Relaxed surfaces of CsSi7Ni7Cl14Y14 (P-6)

Miller indices refer to the conventional cell with roughly a = 10.4 Å, c = 12.2 Å. A slab's termination, or an adsorbate's site, needn't be the most stable one. Unless it was free, the lattice is the bulk crystal's, which may come from another functional.

A (11-22) slab (42 Cl, 3 Cs, 21 Ni, 21 Si and 42 Y atoms), relaxed in r2SCAN+rVV10 with the first 80 atoms held:
129
Lattice="16.1322 0 0 0 18.1695 0 0 0 32.3284" pbc="T T F"
Si 13.966 0 12.74
Cs 5.9 9.085 12.74
Cl 9.326 9.514 12.728
Ni 13.966 12.113 12.74
Y 11.601 13.832 12.695
Cl 2.441 14.721 12.753
Y 0.184 16.432 12.769
Cl 1.973 0.429 13.338
Y 15.826 2.173 13.342
Si 13.475 3.9 13.313
Cl 8.862 13.395 13.308
Ni 13.477 16.006 13.311
Y 11.128 17.734 13.281
Y 10.626 3.471 13.835
Ni 12.992 1.733 13.878
Cl 1.471 4.31 13.886
Y 15.361 6.056 13.933
Si 12.997 7.789 13.872
Cl 8.388 17.308 13.861
Cl 7.895 3.028 14.447
Ni 12.503 5.627 14.45
Y 10.164 7.347 14.407
Cl 0.997 8.223 14.439
Si 12.508 11.675 14.444
Y 14.874 9.951 14.487
Cl 7.386 6.933 14.994
Ni 12.019 9.515 15.015
Y 9.674 11.257 14.98
Cl 0.494 12.113 15.017
Si 12.016 15.566 15.018
Y 14.376 13.832 15.07
Y 9.161 15.141 15.531
Si 11.531 1.305 15.584
Cl 6.903 10.807 15.559
Ni 11.529 13.407 15.587
Cl 0.033 16.018 15.604
Y 13.869 17.734 15.628
Y 8.689 0.866 16.097
Cl 15.682 1.722 16.169
Y 13.4 3.471 16.209
Si 11.038 5.189 16.161
Cl 6.421 14.721 16.159
Ni 11.046 17.305 16.152
Cs 2.49 0 16.724
Cl 5.915 0.429 16.713
Ni 10.556 3.028 16.724
Y 8.191 4.748 16.68
Cl 15.163 5.636 16.738
Si 10.556 9.085 16.724
Y 12.906 7.347 16.754
Cl 5.451 4.31 17.293
Ni 10.067 6.921 17.296
Y 7.717 8.649 17.266
Cl 14.694 9.514 17.323
Y 12.415 11.257 17.327
Si 10.065 12.984 17.298
Cl 4.977 8.223 17.846
Y 7.215 12.556 17.819
Ni 9.582 10.818 17.863
Cl 14.192 13.395 17.871
Y 11.95 15.141 17.918
Si 9.587 16.874 17.857
Si 9.097 2.59 18.428
Cl 4.485 12.113 18.432
Ni 9.092 14.712 18.434
Y 6.753 16.432 18.392
Cl 13.719 17.308 18.424
Y 11.464 0.866 18.472
Ni 8.608 0.431 19
Y 6.263 2.173 18.965
Cl 13.216 3.028 19.001
Si 8.605 6.481 19.003
Cl 3.975 16.018 18.979
Y 10.965 4.748 19.054
Cl 3.492 1.722 19.544
Y 5.75 6.056 19.516
Ni 8.119 4.322 19.572
Cl 12.754 6.933 19.589
Y 10.459 8.649 19.613
Si 8.121 10.39 19.569
Cl 13.38 14.696 8.386
Cs 9.246 0.002 8.878
Cl 12.573 0.375 8.98
Cl 12.342 4.27 9.568
Cl 11.489 8.114 10.125
Y 13.891 12.627 10.063
Cl 11.255 12.103 10.405
Y 13.341 16.389 10.535
Cl 10.655 15.986 10.99
Y 12.872 2.121 11.104
Si 15.08 10.452 11.494
Cl 10.181 1.718 11.571
Y 12.527 6.104 11.569
Y 12.187 9.912 12.042
Cl 9.811 5.617 12.197
Ni 14.452 8.354 12.226
Si 14.48 14.329 12.189
Y 0.567 12.693 12.415
Y 5.298 9.977 20.08
Cl 12.194 10.822 20.128
Si 7.629 14.281 20.126
Ni 7.585 8.211 20.151
Y 9.968 12.547 20.208
Ni 7.089 12.117 20.728
Y 4.817 13.9 20.684
Cl 11.745 14.69 20.706
Si 7.189 18.15 20.663
Y 9.531 16.426 20.756
Cl 11.288 0.415 21.221
Y 4.434 17.861 21.176
Si 6.654 3.876 21.286
Ni 6.64 16.024 21.252
Y 9.039 2.182 21.395
Ni 6.254 1.707 21.759
Y 8.482 6.077 21.848
Si 6.113 7.788 21.829
Cl 10.747 4.373 21.871
Ni 5.772 5.663 22.228
Y 7.965 9.975 22.421
Si 5.597 11.706 22.425
Cl 10.196 8.235 22.467
Ni 5.265 9.564 22.796
Cl 9.681 12.122 23.045
Y 7.438 13.894 22.98
Si 5.097 15.76 22.991
Ni 4.793 13.575 23.333
Y 7.086 17.78 23.454
Cl 9.231 15.958 23.561
Cl 9.001 1.404 24.002

A (21-32) slab (56 Cl, 4 Cs, 28 Ni, 28 Si and 56 Y atoms), relaxed in r2SCAN+rVV10 with the first 102 atoms held:
172
Lattice="16.1322 0 0 2.4895 24.1698 0 0 0 32.22" pbc="T T F"
Si 9.095 13.594 12.597
Y 4.301 17.699 12.712
Y 14.848 7.4 12.78
Cl 4.414 1.184 12.913
Ni 10.066 11.538 12.892
Cl 15.728 21.879 12.865
Cs 2.49 10.511 13.031
Si 3.734 22.596 13.031
Y 12.572 2.543 13.133
Y 9.51 16.429 13.2
Cl 7.895 6.733 13.317
Cl 15.196 10.196 13.323
Ni 4.708 20.543 13.319
Si 12.014 7.44 13.459
Y 1.636 1.26 13.628
Y 7.242 11.561 13.568
Ni 12.993 5.384 13.741
Cl 2.538 15.723 13.743
Cl 9.805 19.193 13.745
Si 6.662 16.439 13.882
Y 18.007 20.566 14.011
Y 12.422 10.274 14.074
Cl 10.803 0.581 14.181
Cl 1.969 4.019 14.177
Ni 7.634 14.389 14.17
Si 14.935 1.281 14.321
Y 10.146 5.406 14.411
Y 7.075 19.265 14.497
Cl 5.43 9.583 14.585
Cl 12.723 13.047 14.616
Ni 18.403 23.399 14.6
Si 9.58 10.282 14.749
Y 15.361 4.118 14.927
Y 4.795 14.425 14.859
Ni 10.556 8.235 15.028
Cl 16.23 18.6 15.012
Cl 7.387 22.07 15.043
Si 4.225 19.286 15.172
Y 9.984 13.109 15.333
Y 15.548 23.42 15.285
Cl 15.66 6.896 15.446
Cl 8.357 3.41 15.45
Ni 5.198 17.238 15.457
Si 12.506 4.136 15.592
Y 7.711 8.242 15.708
Y 4.616 22.113 15.776
Ni 13.476 2.081 15.887
Cl 3.007 12.422 15.86
Cl 10.315 15.897 15.909
Cs 5.9 1.054 16.027
Si 7.145 13.139 16.027
Y 2.34 17.256 16.128
Y 12.921 6.972 16.196
Cl 2.474 0.739 16.319
Ni 8.119 11.085 16.314
Cl 13.796 21.446 16.312
Si 17.914 22.153 16.454
Y 10.653 2.104 16.564
Y 7.537 15.973 16.623
Cl 5.949 6.265 16.738
Cl 13.216 9.736 16.74
Ni 2.761 20.097 16.737
Si 10.073 6.982 16.877
Y 5.285 11.108 17.007
Y 15.833 0.817 17.07
Ni 11.045 4.932 17.166
Cl 16.703 15.293 17.176
Cl 7.869 18.732 17.173
Si 4.703 15.994 17.317
Y 16.047 20.118 17.406
Y 10.486 9.807 17.493
Cl 8.84 0.125 17.58
Cl 16.134 3.59 17.611
Ni 5.682 13.942 17.596
Si 12.991 0.825 17.744
Y 8.206 4.968 17.855
Y 5.129 18.83 17.923
Cl 3.508 9.143 18.007
Cl 10.798 12.613 18.039
Ni 16.456 22.947 18.024
Si 7.636 9.829 18.167
Y 13.394 3.652 18.328
Y 2.826 13.963 18.28
Cl 14.257 18.123 18.446
Cl 5.428 21.609 18.442
Ni 8.609 7.781 18.452
Si 2.274 18.849 18.588
Y 13.611 22.954 18.703
Y 8.027 12.656 18.771
Cl 6.417 2.965 18.856
Cl 13.725 6.44 18.904
Ni 3.244 16.794 18.883
Si 10.556 3.682 19.022
Cs 11.8 15.767 19.022
Y 5.75 7.799 19.124
Y 2.689 21.684 19.191
Ni 11.53 1.628 19.31
Cl 17.206 11.989 19.308
Cl 8.375 15.452 19.314
Si 5.193 12.696 19.45
Y 10.947 6.516 19.619
Y 16.553 16.817 19.559
Cl 4.136 19.521 8.383
Cl 6.833 13.042 9.297
Y 6.115 18.083 9.534
Cl 17.705 22.261 9.699
Cl 9.834 6.942 10.103
Cs 15.116 20.057 10.172
Y 9.149 12.079 10.266
Cl 4.408 16.122 10.279
Si 8.632 16.981 10.335
Y 3.698 20.864 10.707
Ni 9.502 14.916 10.822
Cl 12.638 0.74 11.048
Y 12.103 5.938 11.118
Cl 7.431 10.033 11.191
Si 11.565 10.804 11.233
Y 6.766 14.87 11.339
Y 8.864 19.663 11.278
Cl 9.107 22.335 11.48
Cl 18.041 18.973 11.573
Ni 12.495 8.76 11.703
Si 6.139 19.796 11.757
Y 17.467 23.929 11.896
Cl 10.38 3.901 12.036
Y 11.815 13.582 12.023
Ni 7.106 17.689 12.036
Si 14.492 4.641 12.098
Y 9.7 8.706 12.182
Ni 15.367 2.578 12.546
Cl 4.916 12.854 12.495
Y 6.596 22.58 12.515
Cl 12.236 16.152 12.704
Cl 12.062 20.776 19.485
Cl 0.464 0.276 19.691
Ni 6.136 10.6 19.764
Si 16.004 21.708 19.837
Y 8.712 1.786 19.943
Y 5.614 15.529 20.057
Ni 16.933 19.646 20.141
Cl 11.208 9.305 20.189
Si 8.119 6.504 20.292
Cl 14.884 14.692 20.309
Y 3.323 10.717 20.433
Ni 9.114 4.487 20.521
Cl 5.905 18.286 20.549
Y 13.844 0.373 20.582
Si 2.784 15.552 20.685
Y 14.194 19.805 20.772
Y 8.455 9.346 20.881
Cl 14.129 3.102 21.025
Ni 3.713 13.497 21.005
Si 10.923 0.4 21.212
Ni 14.523 22.57 21.321
Y 3.137 18.385 21.417
Cl 8.767 12.106 21.503
Si 5.613 9.348 21.613
Y 17.067 13.639 21.58
Y 11.391 3.236 21.663
Ni 6.656 7.407 21.675
Cl 3.438 21.126 21.864
Cl 11.929 5.816 22.094
Si 16.355 18.436 22.097
Y 5.967 12.19 22.174
Ni 17.434 16.424 22.163
Y 16.843 21.262 22.476
Cl 6.349 14.909 22.753
Si 3.079 12.332 22.934
Ni 4.154 10.37 22.954
Cl 17.379 23.83 23
Y 3.596 15.123 23.329
Cl 4.216 17.678 23.822

A (10-10) slab (28 Cl, 2 Cs, 14 Ni, 14 Si and 28 Y atoms), relaxed in r2SCAN+rVV10 with the first 41 atoms held:
86
Lattice="10.4902 0 0 0 12.2558 0 0 0 34.1121" pbc="T T F"
Si 8.99 6.128 12.953
Cl 6.735 2.595 13.37
Ni 6.743 6.128 13.381
Cl 6.735 9.661 13.37
Y 4.493 4.323 13.821
Y 4.493 7.932 13.821
Si 2.243 6.128 14.238
Cl 0 2.626 14.676
Ni 0 6.128 14.676
Cl 0 9.63 14.676
Y 8.249 4.302 15.119
Y 8.249 7.954 15.119
Si 6 6.128 15.547
Cl 3.751 2.62 15.958
Ni 3.748 6.128 15.97
Cl 3.751 9.636 15.958
Y 1.504 4.302 16.395
Y 1.504 7.954 16.395
Si 9.748 6.128 16.837
Cl 7.504 2.62 17.284
Ni 7.496 6.128 17.275
Cl 7.504 9.636 17.284
Y 5.245 4.292 17.704
Y 5.245 7.963 17.704
Si 2.999 6.128 18.129
Cl 0.747 2.595 18.581
Ni 0.752 6.128 18.569
Cl 0.747 9.661 18.581
Y 8.984 4.323 18.995
Y 8.984 7.932 18.995
Si 6.735 6.128 19.437
Cl 4.479 2.62 19.871
Ni 4.492 6.128 19.868
Cl 4.479 9.636 19.871
Y 2.257 4.323 20.297
Y 2.257 7.932 20.297
Cs 0 0 20.733
Si 0 6.128 20.733
Cl 8.254 2.595 21.162
Ni 8.24 6.128 21.163
Cl 8.254 9.661 21.162
Ni 2.288 6.128 8.348
Cl 2.165 2.703 8.4
Cl 2.165 9.553 8.4
Y 0.09 4.378 8.743
Y 0.09 7.878 8.743
Si 8.294 6.128 8.923
Ni 6.066 6.128 9.523
Cl 5.874 2.574 9.757
Cl 5.874 9.682 9.757
Y 3.787 4.309 9.892
Y 3.787 7.947 9.892
Si 1.528 6.128 10.443
Cl 9.728 2.648 10.763
Ni 9.771 6.128 10.785
Cl 9.728 9.607 10.763
Y 7.483 4.33 11.109
Y 7.483 7.926 11.109
Si 5.242 6.128 11.651
Cs 5.12 0 11.829
Cl 2.968 2.633 12.147
Ni 3.016 6.128 12.09
Cl 2.968 9.623 12.147
Y 0.734 4.291 12.538
Y 0.734 7.965 12.538
Y 5.972 4.29 21.584
Y 5.972 7.966 21.584
Si 3.751 6.128 22.01
Cl 1.518 2.626 22.501
Ni 1.51 6.128 22.491
Cl 1.518 9.63 22.501
Y 9.756 4.297 22.99
Y 9.756 7.959 22.99
Si 7.464 6.128 23.267
Ni 5.237 6.128 23.729
Cl 5.16 2.675 23.79
Cl 5.16 9.581 23.79
Y 3.034 4.434 24.263
Y 3.034 7.822 24.263
Si 0.726 6.128 24.696
Cl 8.668 2.566 24.795
Cl 8.668 9.69 24.795
Ni 8.966 6.128 24.946
Y 6.762 4.384 25.385
Y 6.762 7.872 25.385
Si 4.601 6.128 26.004

A (21-31) slab (56 Cl, 4 Cs, 28 Ni, 28 Si and 56 Y atoms), relaxed in r2SCAN+rVV10 with the first 77 atoms held:
172
Lattice="16.1322 0 0 0.9211 21.8972 0 0 0 31.015" pbc="T T F"
Si 14.887 3.482 12.587
Y 3.074 5.877 12.728
Y 12.049 2.809 12.759
Cl 9.309 2.104 12.906
Ni 0.218 5.216 12.905
Cl 7.292 8.328 12.904
Si 9.47 17.025 13.059
Y 6.622 16.369 13.246
Y 13.792 19.411 13.194
Cl 3.882 15.63 13.389
Ni 10.934 18.763 13.371
Cl 1.875 21.88 13.356
Si 3.142 8.686 13.526
Y 16.432 8.038 13.713
Y 7.436 11.087 13.667
Ni 4.602 10.417 13.845
Cl 11.648 13.544 13.847
Cl 13.658 7.296 13.855
Si 12.937 0.328 14.011
Y 1.105 2.735 14.156
Cs 10.232 7.108 14.241
Y 11.003 21.583 14.185
Ni 14.398 2.065 14.319
Cl 5.329 5.204 14.319
Cl 8.263 20.837 14.306
Si 7.529 13.883 14.483
Y 4.695 13.222 14.641
Y 11.832 16.268 14.602
Cl 1.924 12.509 14.81
Ni 8.987 15.615 14.792
Cl 16.035 18.729 14.803
Si 1.197 5.54 14.95
Y 14.496 4.87 15.13
Y 5.479 7.925 15.091
Cl 11.718 4.164 15.263
Ni 2.656 7.27 15.264
Cl 9.715 10.367 15.255
Si 11.907 19.08 15.414
Y 9.057 18.428 15.588
Y 16.218 21.46 15.567
Cl 3.362 2.04 15.72
Cl 6.327 17.687 15.736
Ni 13.372 20.813 15.74
Si 5.577 10.733 15.894
Y 9.895 13.129 16.034
Y 2.738 10.06 16.065
Cl 16.131 9.355 16.212
Ni 7.04 12.467 16.211
Cl 14.113 15.579 16.21
Si 15.37 2.379 16.365
Y 3.56 4.765 16.501
Y 12.522 1.724 16.552
Cl 9.783 0.984 16.696
Ni 0.702 4.117 16.677
Cl 7.775 7.234 16.663
Si 9.963 15.938 16.833
Y 7.121 15.289 17.019
Y 14.258 18.338 16.973
Cl 4.347 14.548 17.162
Ni 11.424 17.668 17.151
Cl 2.337 20.795 17.153
Si 3.626 7.58 17.317
Y 0.771 6.937 17.491
Y 7.927 9.986 17.462
Cs 0.921 14.359 17.547
Cl 14.164 6.191 17.613
Ni 5.088 9.316 17.626
Cl 12.15 12.455 17.626
Si 14.35 21.135 17.789
Y 1.6 1.622 17.909
Y 11.516 20.473 17.947
Ni 14.887 0.969 18.098
Cl 5.803 4.084 18.109
Cl 8.745 19.76 18.116
Si 8.018 12.791 18.256
Y 5.185 12.121 18.436
Y 12.301 15.176 18.398
Cl 2.425 4.318 8.385
Cl 13.068 17.94 8.791
Y 2.48 6.917 9.08
Ni 15.849 6.223 9.285
Cl 6.957 9.549 9.381
Y 13.202 20.508 9.546
Si 2.575 9.746 9.622
Ni 10.461 19.827 9.75
Cl 0.682 1.09 9.87
Y 15.953 8.989 10.024
Y 6.873 12.151 10.022
Si 12.383 1.432 10.123
Cl 13.351 8.344 10.19
Ni 4.059 11.419 10.16
Y 0.592 3.774 10.34
Cl 11.341 14.683 10.335
Y 9.647 0.673 10.522
Cl 4.798 6.301 10.507
Ni 13.883 3.11 10.588
Si 6.966 14.98 10.625
Cl 6.993 0.03 10.654
Y 11.344 17.31 10.811
Y 4.207 14.218 10.992
Cl 15.517 19.876 10.977
Ni 8.455 16.664 11.071
Si 0.701 6.595 11.243
Y 4.991 9.028 11.193
Cs 4.538 21.767 11.192
Y 13.944 5.932 11.32
Cl 1.598 13.699 11.293
Ni 2.143 8.342 11.482
Cl 9.177 11.522 11.494
Y 14.776 0.715 11.673
Cl 11.343 5.254 11.701
Si 11.425 20.155 11.719
Y 8.566 19.481 11.821
Ni 11.946 0.005 11.96
Cl 2.915 3.149 12.024
Si 5.076 11.809 12.15
Y 2.196 11.199 12.189
Y 9.397 14.252 12.151
Cl 5.947 18.863 12.228
Cl 15.628 10.416 12.391
Ni 6.531 13.556 12.44
Cl 13.596 16.729 12.475
Cl 2.427 11.406 18.528
Ni 9.477 14.514 18.593
Cl 16.508 17.646 18.602
Si 1.661 4.436 18.696
Y 14.941 3.807 18.877
Y 6.021 6.771 18.949
Cl 12.234 3.028 19.003
Cl 10.207 9.389 19.049
Ni 3.135 6.156 19.069
Si 12.381 18.011 19.154
Y 16.73 20.354 19.424
Y 9.534 17.301 19.47
Ni 13.851 19.722 19.523
Cl 3.885 1.026 19.556
Si 6.07 9.647 19.626
Cl 6.838 16.538 19.58
Cl 14.666 14.706 19.839
Y 10.312 12.076 19.874
Cl 0.505 8.181 20.04
Y 3.214 8.961 19.954
Ni 7.536 11.369 19.967
Si 15.855 1.326 20.094
Cl 8.42 6.398 20.194
Y 3.916 3.759 20.347
Y 13.028 0.627 20.399
Ni 1.185 3.04 20.431
Cl 11.216 21.822 20.459
Cs 7.854 21.882 20.521
Si 10.499 14.866 20.661
Y 14.602 17.273 20.722
Cl 3.011 19.97 20.706
Y 7.707 14.079 20.823
Cl 4.969 13.466 20.935
Ni 11.897 16.627 20.853
Y 8.35 8.917 21.145
Si 4.154 6.501 21.154
Y 1.36 5.746 21.283
Ni 5.581 8.248 21.306
Cl 14.745 5.132 21.408
Y 1.946 0.591 21.635
Y 12.014 19.29 21.633
Cl 9.285 19.024 21.679
Si 14.815 19.979 21.669
Ni 16.23 21.775 21.759
Cl 3.039 10.634 22.101
Y 5.712 10.971 22.099
Si 8.5 11.603 22.097
Y 15.466 2.684 22.54
Cl 12.813 2.222 22.608
Si 2.123 3.248 22.588

A (20-21) slab (42 Cl, 3 Cs, 21 Ni, 21 Si and 42 Y atoms), relaxed in r2SCAN+rVV10 with the first 46 atoms held:
129
Lattice="10.4902 0 0 5.2451 26.141 0 0 0 28.9641" pbc="T T F"
Ni 8.993 4.244 12.243
Cl 2.259 0.497 12.256
Si 10.49 17.238 12.449
Y 5.982 15.225 12.627
Y 12.748 19.081 12.668
Cl 11.98 13.326 12.837
Ni 8.24 17.088 12.853
Cl 4.479 20.827 12.861
Si 4.503 3.942 13.056
Y 10.49 1.92 13.231
Y 6.749 5.808 13.276
Cl 5.992 0.024 13.463
Ni 2.251 3.79 13.466
Cl 8.997 7.538 13.451
Si 3.745 16.784 13.673
Y 9.738 14.791 13.859
Y 5.982 18.649 13.896
Cl 5.245 12.902 14.072
Ni 11.988 16.636 14.074
Cl 8.254 20.402 14.079
Si 8.245 3.494 14.267
Y 3.739 1.501 14.452
Y 10.49 5.362 14.507
Cs 10.49 22.984 14.579
Ni 5.997 3.341 14.679
Cl 2.259 7.077 14.694
Cl 14.97 25.739 14.681
Si 7.488 16.338 14.878
Y 3.004 14.319 15.069
Y 9.738 18.175 15.114
Cl 8.997 12.45 15.271
Ni 5.245 16.185 15.289
Cl 11.98 19.952 15.292
Si 1.49 3.039 15.494
Y 7.503 1.048 15.673
Y 3.739 4.884 15.706
Ni 9.737 2.889 15.898
Cl 5.992 6.649 15.919
Cl 8.254 25.268 15.883
Si 11.245 15.883 16.106
Y 6.749 13.876 16.266
Y 13.494 17.744 16.338
Cl 12.749 11.989 16.515
Ni 8.993 15.736 16.502
Cl 5.245 19.469 16.506
Si 5.245 2.589 16.708
Si 10.422 5.844 8.144
Cl 4.444 8.944 8.301
Y 5.997 3.823 8.514
Y 2.281 7.334 8.459
Ni 8.283 5.388 8.63
Si 9.692 18.717 8.762
Cl 1.378 1.656 8.907
Cl 14.188 21.83 8.963
Y 5.237 16.72 9.13
Y 12.004 20.265 9.126
Ni 7.546 18.257 9.245
Si 3.782 5.281 9.401
Y 9.877 3.34 9.542
Cl 11.098 14.446 9.492
Y 6.022 7.136 9.615
Cl 5.321 1.442 9.722
Ni 1.512 5.09 9.758
Si 13.521 18.177 10.019
Y 9.123 16.23 10.143
Cl 8.07 8.846 10.168
Cl 4.549 14.311 10.295
Y 5.289 20.053 10.265
Ni 11.255 17.962 10.373
Si 7.492 4.842 10.653
Cs 10.252 11.341 10.702
Y 2.968 2.804 10.769
Y 9.718 6.731 10.806
Cl 7.336 21.69 10.841
Cl 12.043 8.443 10.883
Cl 8.967 1.001 11.043
Ni 5.255 4.654 11.031
Si 6.743 17.702 11.269
Y 12.72 15.697 11.376
Y 8.958 19.611 11.412
Cl 8.203 13.829 11.629
Cl 11.27 21.317 11.581
Ni 4.504 17.53 11.651
Si 11.243 4.416 11.85
Y 6.758 2.376 12.016
Y 3.016 6.219 12.052
Cl 5.226 7.933 12.217
Y 0.754 0.575 16.86
Y 7.492 4.433 16.943
Cl 9.705 6.194 17.069
Ni 2.994 2.432 17.15
Cl 12.03 24.834 17.158
Si 4.483 15.441 17.273
Cl 5.924 11.514 17.444
Y 10.471 13.33 17.597
Y 6.723 17.339 17.59
Ni 12.738 15.229 17.733
Cl 9.036 18.956 17.751
Si 8.978 2.147 17.884
Cl 5.2 24.366 18.081
Y 4.507 0.077 18.235
Y 11.214 4.037 18.19
Ni 6.75 1.962 18.345
Cl 3.063 5.722 18.389
Si 8.188 14.979 18.537
Cl 9.239 11.108 18.719
Y 10.554 16.727 18.735
Cs 5.433 8.407 18.798
Y 3.796 12.974 18.766
Ni 5.946 14.759 18.856
Cl 12.72 18.467 18.97
Si 2.193 1.678 19.183
Cl 8.616 23.973 19.297
Ni 10.456 1.465 19.437
Y 4.563 3.416 19.35
Y 13.579 25.792 19.425
Cl 6.677 5.274 19.563
Y 7.289 12.62 19.724
Si 12.08 14.434 19.845
Y 3.861 16.249 19.876
Ni 9.826 14.441 19.969
Cl 5.736 18.169 19.976
Y 6.564 25.365 20.269
Si 6.129 1.183 20.469
Y 8.419 2.94 20.489
Cl 10.194 4.964 20.541
Ni 3.866 1.14 20.586
Cl 5.075 11.359 20.694
Cl 14.854 24.427 21.428
